Relaxed surfaces of MnCuGa (P63/mmc)

Miller indices refer to the conventional cell with roughly a = 4.2 Å, c = 5.4 Å. A slab's termination, or an adsorbate's site, needn't be the most stable one. Unless it was free, the lattice is the bulk crystal's, which may come from another functional.

A (11-20) slab (12 Cu, 12 Ga and 12 Mn atoms), relaxed in RPBE:
36
Lattice="5.4919 0 0 0 7.3729 0 0 0 24.85" pbc="T T F"
Ga 1.373 2.34 6.997
Ga 4.119 5.033 6.997
Cu 4.119 2.478 7.086
Cu 1.373 4.895 7.086
Mn 0 0 7.214
Mn 2.746 0 7.214
Ga 4.119 1.238 9.233
Mn 0 3.686 9.176
Mn 2.746 3.686 9.176
Ga 1.373 6.135 9.233
Cu 1.373 1.246 9.292
Cu 4.119 6.127 9.292
Cu 4.119 2.466 11.338
Cu 1.373 4.907 11.338
Mn 0 0 11.385
Mn 2.746 0 11.385
Ga 1.373 2.458 11.387
Ga 4.119 4.915 11.387
Cu 1.373 1.221 13.512
Ga 4.119 1.229 13.463
Mn 0 3.686 13.465
Mn 2.746 3.686 13.465
Ga 1.373 6.144 13.463
Cu 4.119 6.152 13.512
Ga 1.373 2.449 15.617
Cu 4.119 2.44 15.557
Cu 1.373 4.933 15.557
Ga 4.119 4.924 15.617
Mn 0 0 15.674
Mn 2.746 0 15.674
Mn 0 3.686 17.635
Mn 2.746 3.686 17.635
Cu 1.373 1.208 17.765
Cu 4.119 6.164 17.765
Ga 4.119 1.346 17.853
Ga 1.373 6.026 17.853

A (11-20) slab with O added as an adsorbate (24 Cu, 24 Ga, 24 Mn and 1 O atoms, net moment 0.2 μB), relaxed in RPBE with the first 36 atoms held:
73
Lattice="5.4919 7.3729 0 -5.4919 7.3729 0 0 0 24.85" pbc="T T F"
Ga 1.373 2.34 5.747
Ga -1.373 5.033 5.747
Ga 1.373 9.713 5.747
Ga -1.373 12.406 5.747
Cu -1.373 2.478 5.836
Cu 1.373 4.895 5.836
Cu -1.373 9.851 5.836
Cu 1.373 12.268 5.836
Mn 0 0 5.964
Mn -2.746 7.373 5.964
Mn 0 7.373 5.964
Mn 2.746 7.373 5.964
Mn -2.746 3.686 7.926
Mn 0 3.686 7.926
Mn 2.746 3.686 7.926
Mn 0 11.059 7.926
Ga -4.119 6.135 7.983
Cu -1.373 6.127 8.042
Ga 1.373 6.135 7.983
Cu 4.119 6.127 8.042
Cu -4.119 8.619 8.042
Ga -1.373 8.61 7.983
Cu 1.373 8.619 8.042
Ga 4.119 8.61 7.983
Mn 0 0 10.135
Cu -1.373 2.466 10.088
Ga 1.373 2.458 10.137
Ga -1.373 4.915 10.137
Cu 1.373 4.907 10.088
Mn -2.746 7.373 10.135
Mn 0 7.373 10.135
Mn 2.746 7.373 10.135
Cu -1.373 9.839 10.088
Ga 1.373 9.831 10.137
Ga -1.373 12.288 10.137
Cu 1.373 12.28 10.088
Mn 0.001 3.687 12.215
Ga -4.117 6.133 12.216
Ga 1.371 6.133 12.216
Cu -1.373 6.158 12.246
Ga -1.373 8.602 12.206
Ga 4.119 8.61 12.208
Mn -2.744 11.056 12.221
Mn -0.002 11.056 12.221
Mn 2.745 11.06 12.215
Cu 4.119 6.155 12.256
Cu -4.113 8.59 12.26
Cu 1.367 8.59 12.26
Cu -1.373 2.45 14.307
Ga -1.373 4.938 14.345
Cu 1.398 4.933 14.33
Cu -1.373 9.803 14.309
Cu 1.348 12.306 14.33
Mn 0.002 0.007 14.375
Ga 1.397 2.459 14.363
Mn -2.751 7.363 14.41
Mn 0.005 7.363 14.41
Mn 2.744 7.38 14.375
Ga 1.349 9.832 14.363
Ga -1.373 12.301 14.365
Mn -2.744 3.697 16.38
Mn -0.002 3.697 16.38
Mn 2.753 3.712 16.409
Mn -0.007 11.085 16.409
Cu 4.119 6.269 16.469
Cu -4.258 8.548 16.458
Ga -1.373 8.507 16.532
Cu 1.512 8.548 16.458
Ga -4.106 6.025 16.61
Cu -1.373 6.032 16.579
Ga 1.36 6.025 16.61
Ga 4.119 8.783 16.647
O -1.373 10.21 17.493

A (11-20) slab with O added as an adsorbate (24 Cu, 24 Ga, 24 Mn and 1 O atoms, net moment 0.7 μB), relaxed in RPBE with the first 36 atoms held:
73
Lattice="5.4919 7.3729 0 -5.4919 7.3729 0 0 0 24.85" pbc="T T F"
Ga 1.373 2.34 5.747
Ga -1.373 5.033 5.747
Ga 1.373 9.713 5.747
Ga -1.373 12.406 5.747
Cu -1.373 2.478 5.836
Cu 1.373 4.895 5.836
Cu -1.373 9.851 5.836
Cu 1.373 12.268 5.836
Mn 0 0 5.964
Mn -2.746 7.373 5.964
Mn 0 7.373 5.964
Mn 2.746 7.373 5.964
Mn -2.746 3.686 7.926
Mn 0 3.686 7.926
Mn 2.746 3.686 7.926
Mn 0 11.059 7.926
Ga -4.119 6.135 7.983
Cu -1.373 6.127 8.042
Ga 1.373 6.135 7.983
Cu 4.119 6.127 8.042
Cu -4.119 8.619 8.042
Ga -1.373 8.61 7.983
Cu 1.373 8.619 8.042
Ga 4.119 8.61 7.983
Mn 0 0 10.135
Cu -1.373 2.466 10.088
Ga 1.373 2.458 10.137
Ga -1.373 4.915 10.137
Cu 1.373 4.907 10.088
Mn -2.746 7.373 10.135
Mn 0 7.373 10.135
Mn 2.746 7.373 10.135
Cu -1.373 9.839 10.088
Ga 1.373 9.831 10.137
Ga -1.373 12.288 10.137
Cu 1.373 12.28 10.088
Mn -2.745 3.687 12.223
Mn 0.004 3.685 12.206
Mn 2.742 3.685 12.206
Ga -4.119 6.132 12.22
Ga 1.373 6.142 12.208
Cu -4.119 8.569 12.236
Ga -1.385 8.604 12.214
Cu 1.373 8.593 12.247
Ga 4.131 8.604 12.214
Mn -0.001 11.06 12.223
Cu -1.379 6.148 12.27
Cu 4.125 6.148 12.27
Ga 1.373 2.431 14.316
Cu -1.358 2.456 14.305
Cu 1.373 4.917 14.297
Cu -1.388 9.829 14.305
Cu 1.373 12.314 14.323
Ga -1.347 4.928 14.388
Mn 0.005 7.385 14.378
Mn 2.741 7.385 14.378
Ga 1.373 9.834 14.351
Ga -1.398 12.301 14.388
Mn 0.002 0.005 14.467
Mn -2.748 7.378 14.467
Mn 0.032 3.625 16.405
Mn -2.742 3.719 16.397
Mn -2.777 10.998 16.405
Mn -0.004 11.092 16.397
Cu -1.336 6.143 16.537
Ga 1.373 6.099 16.516
Cu 4.082 6.143 16.537
Ga -1.242 8.692 16.548
Cu 1.373 8.654 16.529
Ga 3.988 8.692 16.548
Ga -4.119 6.03 16.623
Cu -4.119 8.532 16.568
O 1.373 2.939 17.546

A (11-20) slab (24 Cu, 24 Ga and 24 Mn atoms), relaxed in RPBE with the first 36 atoms held:
72
Lattice="5.4919 7.3729 0 -5.4919 7.3729 0 0 0 24.85" pbc="T T F"
Ga 1.373 2.34 5.747
Ga -1.373 5.033 5.747
Ga 1.373 9.713 5.747
Ga -1.373 12.406 5.747
Cu -1.373 2.478 5.836
Cu 1.373 4.895 5.836
Cu -1.373 9.851 5.836
Cu 1.373 12.268 5.836
Mn 0 0 5.964
Mn -2.746 7.373 5.964
Mn 0 7.373 5.964
Mn 2.746 7.373 5.964
Mn -2.746 3.686 7.926
Mn 0 3.686 7.926
Mn 2.746 3.686 7.926
Mn 0 11.059 7.926
Ga -4.119 6.135 7.983
Cu -1.373 6.127 8.042
Ga 1.373 6.135 7.983
Cu 4.119 6.127 8.042
Cu -4.119 8.619 8.042
Ga -1.373 8.61 7.983
Cu 1.373 8.619 8.042
Ga 4.119 8.61 7.983
Mn 0 0 10.135
Cu -1.373 2.466 10.088
Ga 1.373 2.458 10.137
Ga -1.373 4.915 10.137
Cu 1.373 4.907 10.088
Mn -2.746 7.373 10.135
Mn 0 7.373 10.135
Mn 2.746 7.373 10.135
Cu -1.373 9.839 10.088
Ga 1.373 9.831 10.137
Ga -1.373 12.288 10.137
Cu 1.373 12.28 10.088
Mn -2.745 3.687 12.214
Mn -0.001 3.687 12.214
Mn 2.745 3.691 12.216
Ga -4.117 6.146 12.209
Ga 1.371 6.146 12.209
Ga -1.373 8.605 12.211
Ga 4.119 8.606 12.212
Mn 0 11.064 12.216
Cu -1.373 6.156 12.26
Cu 4.119 6.155 12.26
Cu -4.114 8.597 12.263
Cu 1.368 8.597 12.263
Cu -1.373 2.443 14.308
Cu 1.37 4.941 14.305
Cu -1.373 9.822 14.302
Cu 1.376 12.313 14.305
Mn 0.002 0.005 14.417
Ga 1.369 2.456 14.367
Ga -1.373 4.931 14.363
Mn -2.745 7.382 14.424
Mn -0.001 7.382 14.424
Mn 2.744 7.378 14.417
Ga 1.377 9.829 14.367
Ga -1.373 12.306 14.369
Mn -2.743 3.703 16.384
Mn -0.003 3.703 16.384
Mn 2.744 3.694 16.379
Mn 0.002 11.067 16.379
Cu -1.373 6.164 16.519
Cu 4.119 6.177 16.519
Cu -4.132 8.592 16.517
Cu 1.386 8.592 16.517
Ga -4.12 6.039 16.599
Ga 1.374 6.039 16.599
Ga -1.373 8.717 16.591
Ga 4.119 8.735 16.612
